Relaxed surfaces of MgPt2Al2 (P-3m1)

Miller indices refer to the conventional cell with roughly a = 4.3 Å, c = 5.2 Å. A slab's termination, or an adsorbate's site, needn't be the most stable one. Unless it was free, the lattice is the bulk crystal's, which may come from another functional.

A (01-11) slab (10 Al, 5 Mg and 10 Pt atoms), relaxed in r2SCAN:
25
Lattice="4.3106 0 0 -2.1553 6.3733 0 0 0 28.3636" pbc="T T F"
Mg 0 0.291 7.663
Al 2.155 3.739 7.664
Pt 0 4.995 7.863
Pt 2.155 1.505 8.662
Al 0 2.871 9.175
Al 0 5.682 10.249
Pt 0 0.673 10.634
Mg 2.155 2.155 11.183
Pt 0 3.638 11.644
Al 2.155 5.08 12.144
Al 0 1.455 13.196
Pt 2.155 2.909 13.699
Mg 0 4.373 14.182
Pt 2.155 5.837 14.664
Al 2.155 0.919 15.168
Al 2.155 3.666 16.219
Pt 0 5.108 16.719
Mg 0 0.219 17.181
Pt 2.155 1.7 17.73
Al 0 3.065 18.115
Al 0 5.876 19.189
Pt 0 0.868 19.702
Pt 0 3.751 20.501
Mg 2.155 2.083 20.701
Al 2.155 5.008 20.7

A (10-10) slab (8 Al, 4 Mg and 8 Pt atoms), relaxed in r2SCAN with the first 7 atoms held:
20
Lattice="4.3106 0 0 0 5.1655 0 0 0 28.0079" pbc="T T F"
Pt 0 0.904 12.137
Al 0 3.379 12.137
Al 2.155 1.787 13.382
Pt 2.155 4.261 13.382
Mg 0 0 14.626
Pt 2.155 0.904 15.871
Al 2.155 3.379 15.871
Mg 0 0.362 7.119
Pt 2.155 0.847 8.456
Al 2.155 3.316 8.564
Pt 0 4.249 9.568
Al 0 1.768 9.699
Mg 2.155 5.134 10.909
Pt 0 4.24 17.108
Al 0 1.771 17.179
Mg 2.155 5.136 18.314
Pt 0 0.923 19.689
Al 0 3.44 19.665
Al 2.155 1.82 20.598
Pt 2.155 4.287 20.68

A (11-20) slab (12 Al, 6 Mg and 12 Pt atoms), relaxed in r2SCAN:
30
Lattice="5.1655 0 0 0 7.4661 0 0 0 25.0965" pbc="T T F"
Mg 0 0 6.983
Pt 4.301 2.523 7.298
Al 1.814 2.589 7.299
Pt 0.864 4.943 7.298
Al 3.352 4.877 7.299
Pt 0.92 1.204 9.249
Pt 4.246 6.263 9.249
Al 3.393 1.255 9.324
Al 1.773 6.211 9.324
Mg 0 3.733 9.409
Mg 0 0 11.44
Al 1.785 2.485 11.448
Al 3.38 4.981 11.448
Pt 4.255 2.473 11.501
Pt 0.91 4.993 11.501
Al 3.38 1.248 13.649
Pt 0.91 1.26 13.595
Al 1.785 6.218 13.649
Pt 4.255 6.206 13.595
Mg 0 3.733 13.656
Mg 0 0 15.688
Al 1.773 2.478 15.773
Pt 4.246 2.53 15.847
Pt 0.92 4.937 15.847
Al 3.393 4.988 15.773
Al 3.352 1.144 17.797
Pt 0.864 1.21 17.798
Al 1.814 6.322 17.797
Pt 4.301 6.256 17.798
Mg 0 3.733 18.113

A (02-21) slab (24 Al, 12 Mg and 24 Pt atoms), relaxed in r2SCAN:
60
Lattice="4.3106 0 0 0 21.9697 0 0 0 24.8527" pbc="T T F"
Mg 0 0.329 7.018
Al 2.155 3.711 7.742
Al 0 14.708 7.785
Pt 2.155 1.268 8.118
Pt 0 12.285 8.209
Pt 0 4.874 8.294
Pt 2.155 15.829 8.291
Mg 2.155 6.579 8.505
Mg 0 17.529 8.529
Al 2.155 13.391 8.906
Al 0 2.49 8.975
Al 0 9.751 9.122
Al 2.155 20.737 9.139
Pt 2.155 10.917 9.738
Pt 0 7.412 9.824
Pt 2.155 18.386 9.812
Pt 0 21.925 9.778
Mg 2.155 1.271 10.701
Al 2.155 8.636 10.724
Mg 0 12.264 10.712
Al 0 19.616 10.721
Al 0 4.896 10.781
Al 2.155 15.852 10.772
Pt 0 2.543 11.546
Pt 2.155 6.1 11.488
Pt 2.155 13.525 11.542
Pt 0 17.071 11.481
Al 0 0.002 12.413
Al 2.155 3.804 12.44
Mg 0 7.407 12.433
Al 2.155 10.996 12.385
Mg 2.155 18.369 12.42
Al 0 14.78 12.468
Pt 2.155 1.263 13.307
Pt 0 12.251 13.311
Pt 2.155 8.705 13.372
Pt 0 19.676 13.364
Al 2.155 6.16 14.132
Al 0 9.924 14.081
Mg 2.155 13.511 14.141
Al 0 17.139 14.128
Al 2.155 20.88 14.071
Mg 0 2.535 14.152
Pt 0 7.389 15.04
Pt 2.155 18.364 15.029
Pt 2.155 3.851 15.075
Pt 0 14.858 15.115
Al 0 5.039 15.714
Al 2.155 16.025 15.73
Al 2.155 1.316 15.878
Al 0 12.384 15.947
Mg 2.155 8.247 16.324
Mg 0 19.196 16.348
Pt 0 9.946 16.562
Pt 2.155 13.49 16.644
Pt 2.155 20.901 16.559
Pt 0 2.538 16.735
Al 0 0.095 17.111
Al 2.155 11.068 17.068
Mg 2.155 3.477 17.834
